Relaxed structures from a DFT study of interstitial Li at the intrinsic stacking fault on (111) in Ge (Fd-3m)

They can include metastable forms, forms that only their symmetry keeps from distorting, and reference structures, such as a clean host or a free molecule. Many lattices were held, and may come from another functional. Learned potentials proposed many of the starting structures, and made any amorphous part.

A periodic cell with the fault and a point defect at one site (192 Ge and 1 Li atoms, charge +1), relaxed in r2SCAN:
193
Lattice="12.0491 -6.9566 0 0 13.9131 0 0 0 26.2725" pbc="T T T"
Ge 6.03 -3.481 2.432
Ge 10.042 -3.483 2.433
Ge 4.025 -0.004 2.433
Ge 8.033 0 2.43
Ge 2.013 3.475 2.43
Ge 6.033 3.473 2.431
Ge 10.046 3.475 2.434
Ge 0.005 6.958 2.431
Ge 4.021 6.958 2.433
Ge 8.042 6.956 2.43
Ge 2.014 10.427 2.43
Ge 0.001 13.908 2.431
Ge 10.044 -1.16 3.237
Ge 0.007 2.317 3.243
Ge 4.021 2.317 3.243
Ge 2.014 5.793 3.243
Ge 6.032 5.795 3.237
Ge 2.013 12.749 3.236
Ge 8.036 -4.64 3.253
Ge 6.031 -1.164 3.253
Ge 8.04 2.316 3.253
Ge 10.046 5.793 3.253
Ge 0.005 9.274 3.253
Ge 4.023 9.274 3.253
Ge 8.04 -4.637 5.712
Ge 12.037 -4.65 5.703
Ge 6.025 -1.162 5.711
Ge 9.99 -1.13 5.693
Ge 4.036 2.307 5.703
Ge 8.035 2.319 5.712
Ge 2.012 5.813 5.703
Ge 6.083 5.826 5.694
Ge 10.049 5.795 5.711
Ge 0.004 9.269 5.711
Ge 4.023 9.27 5.711
Ge 2.012 12.687 5.693
Ge 8.023 -2.326 6.546
Ge 11.986 -2.282 6.513
Ge 2.013 1.079 6.512
Ge 6.038 1.152 6.546
Ge 10.043 1.172 6.546
Ge 8.052 4.631 6.546
Ge 12.043 4.625 6.545
Ge 4.087 4.674 6.513
Ge 2.014 8.123 6.546
Ge 6.033 8.129 6.546
Ge 10.037 8.108 6.546
Ge 4.033 11.582 6.545
Li 2.007 3.475 7.376
Ge 8.033 -2.319 9.001
Ge 12.034 -2.31 9.013
Ge 2.01 1.136 9.013
Ge 6.031 1.154 9
Ge 10.041 1.158 9.001
Ge 4.037 4.645 9.014
Ge 8.039 4.637 9.001
Ge 2.012 8.118 9
Ge 6.031 8.115 9.001
Ge 10.04 8.111 9
Ge 0.004 11.588 9.001
Ge 4.019 11.587 9.001
Ge 6.028 -3.481 9.828
Ge 10.034 -3.487 9.828
Ge 4.031 -0.008 9.828
Ge 8.038 -0.003 9.828
Ge 6.039 3.469 9.829
Ge 10.045 3.476 9.827
Ge 12.041 6.948 9.83
Ge 0.005 6.967 9.83
Ge 4.019 6.966 9.828
Ge 8.035 6.953 9.828
Ge 2.012 10.434 9.828
Ge 2.012 3.476 9.912
Ge 6.029 -3.481 12.303
Ge 10.041 -3.483 12.303
Ge 4.025 -0.005 12.303
Ge 8.038 -0.003 12.302
Ge 6.033 3.473 12.305
Ge 10.045 3.476 12.302
Ge 0.005 6.959 12.305
Ge 4.021 6.959 12.303
Ge 8.037 6.953 12.302
Ge 2.013 10.433 12.302
Ge 0 13.908 12.305
Ge 2.012 3.476 12.373
Ge 8.034 -2.321 13.129
Ge 12.036 -2.313 13.137
Ge 2.012 1.138 13.137
Ge 6.03 1.155 13.131
Ge 10.042 1.158 13.129
Ge 4.035 4.644 13.137
Ge 8.038 4.635 13.129
Ge 2.012 8.116 13.131
Ge 6.029 8.114 13.129
Ge 10.042 8.112 13.131
Ge 0.003 11.589 13.129
Ge 4.02 11.59 13.129
Ge 10.045 -5.8 15.607
Ge 4.02 -2.323 15.605
Ge 8.037 -2.322 15.605
Ge 2.013 1.153 15.612
Ge 6.03 1.156 15.606
Ge 10.044 1.157 15.605
Ge 0.002 4.636 15.612
Ge 4.023 4.636 15.612
Ge 8.038 4.635 15.605
Ge 2.013 8.113 15.606
Ge 6.03 8.113 15.605
Ge 0.004 11.59 15.605
Ge 6.03 -3.481 16.424
Ge 10.044 -3.482 16.428
Ge 4.024 -0.005 16.428
Ge 8.038 -0.003 16.426
Ge 2.014 3.475 16.425
Ge 6.033 3.475 16.426
Ge 10.046 3.476 16.426
Ge 0.005 6.956 16.426
Ge 4.022 6.956 16.428
Ge 8.038 6.954 16.426
Ge 2.013 10.432 16.426
Ge 0.003 13.908 16.426
Ge 6.029 -3.482 18.88
Ge 10.045 -3.482 18.884
Ge 4.022 -0.005 18.884
Ge 8.037 -0.004 18.883
Ge 2.013 3.474 18.882
Ge 6.03 3.474 18.882
Ge 10.046 3.474 18.883
Ge 0.004 6.953 18.882
Ge 4.021 6.954 18.884
Ge 8.037 6.953 18.883
Ge 2.013 10.431 18.883
Ge 0.004 13.908 18.882
Ge 8.037 -4.641 19.698
Ge 2.013 -1.163 19.698
Ge 6.03 -1.164 19.698
Ge 10.046 -1.163 19.698
Ge 0.005 2.315 19.697
Ge 4.022 2.315 19.697
Ge 8.038 2.315 19.698
Ge 2.013 5.794 19.697
Ge 6.03 5.793 19.698
Ge 10.046 5.793 19.698
Ge 0.005 9.272 19.698
Ge 4.022 9.273 19.698
Ge 8.037 -4.641 22.156
Ge 2.013 -1.164 22.156
Ge 6.03 -1.164 22.156
Ge 10.047 -1.163 22.156
Ge 0.006 2.314 22.156
Ge 4.022 2.315 22.155
Ge 8.038 2.315 22.156
Ge 2.013 5.793 22.155
Ge 6.03 5.793 22.156
Ge 10.046 5.793 22.156
Ge 0.005 9.271 22.156
Ge 4.022 9.272 22.156
Ge 10.046 -5.8 22.971
Ge 4.022 -2.322 22.972
Ge 8.039 -2.323 22.972
Ge 2.015 1.156 22.971
Ge 6.03 1.156 22.97
Ge 10.047 1.156 22.972
Ge 0.006 4.634 22.971
Ge 4.022 4.634 22.971
Ge 8.039 4.634 22.972
Ge 2.015 8.112 22.97
Ge 6.03 8.112 22.972
Ge 0.006 11.59 22.972
Ge 10.046 -5.8 25.429
Ge 4.022 -2.322 25.431
Ge 8.038 -2.322 25.431
Ge 2.014 1.156 25.429
Ge 6.03 1.156 25.428
Ge 10.046 1.157 25.431
Ge 0.005 4.634 25.43
Ge 4.022 4.635 25.43
Ge 8.039 4.634 25.431
Ge 2.014 8.112 25.428
Ge 6.03 8.112 25.431
Ge 0.005 11.59 25.431
Ge 6.031 -3.482 26.246
Ge 10.047 -3.482 26.247
Ge 0.006 -0.003 26.244
Ge 4.023 -0.003 26.246
Ge 8.038 -0.003 26.245
Ge 2.014 3.475 26.244
Ge 6.03 3.475 26.244
Ge 10.047 3.475 26.249
Ge 0.007 6.954 26.244
Ge 4.022 6.954 26.247
Ge 8.039 6.954 26.245
Ge 2.014 10.431 26.245
